Relaxed surfaces of S3Zn4Cl2 (I-4m2)

Miller indices refer to the conventional cell with roughly a = 3.8 Å, c = 26.9 Å. A slab's termination, or an adsorbate's site, needn't be the most stable one. Unless it was free, the lattice is the bulk crystal's, which may come from another functional.

A (001) slab (2 Cl, 3 S and 4 Zn atoms), relaxed in r2SCAN+rVV10:
9
Lattice="3.768 0 0 0 3.768 0 0 0 24.6571" pbc="T T F"
Cl 0 0 6.958
Zn 0 1.884 8.281
S 1.884 1.884 9.62
Zn 1.884 0 10.974
S 0 0 12.329
Zn 0 1.884 13.684
S 1.884 1.884 15.037
Zn 1.884 0 16.376
Cl 0 0 17.699

A (001) slab (4 Cl, 6 S and 8 Zn atoms), relaxed in r2SCAN+rVV10 with the first 10 atoms held:
18
Lattice="3.768 0 0 0 3.768 0 0 0 37.8843" pbc="T T F"
S 0 0 12.329
Zn 0 1.884 13.683
S 1.884 1.884 15.036
Zn 1.884 0 16.373
Cl 0 0 17.687
Cl 1.884 1.884 20.197
Zn 1.884 0 21.512
S 0 0 22.848
Zn 0 1.884 24.201
S 1.884 1.884 25.556
Cl 0 0 6.958
Zn 0 1.884 8.281
S 1.884 1.884 9.62
Zn 1.884 0 10.974
Zn 1.884 0 26.911
S 0 0 28.264
Zn 0 1.884 29.603
Cl 1.884 1.884 30.926
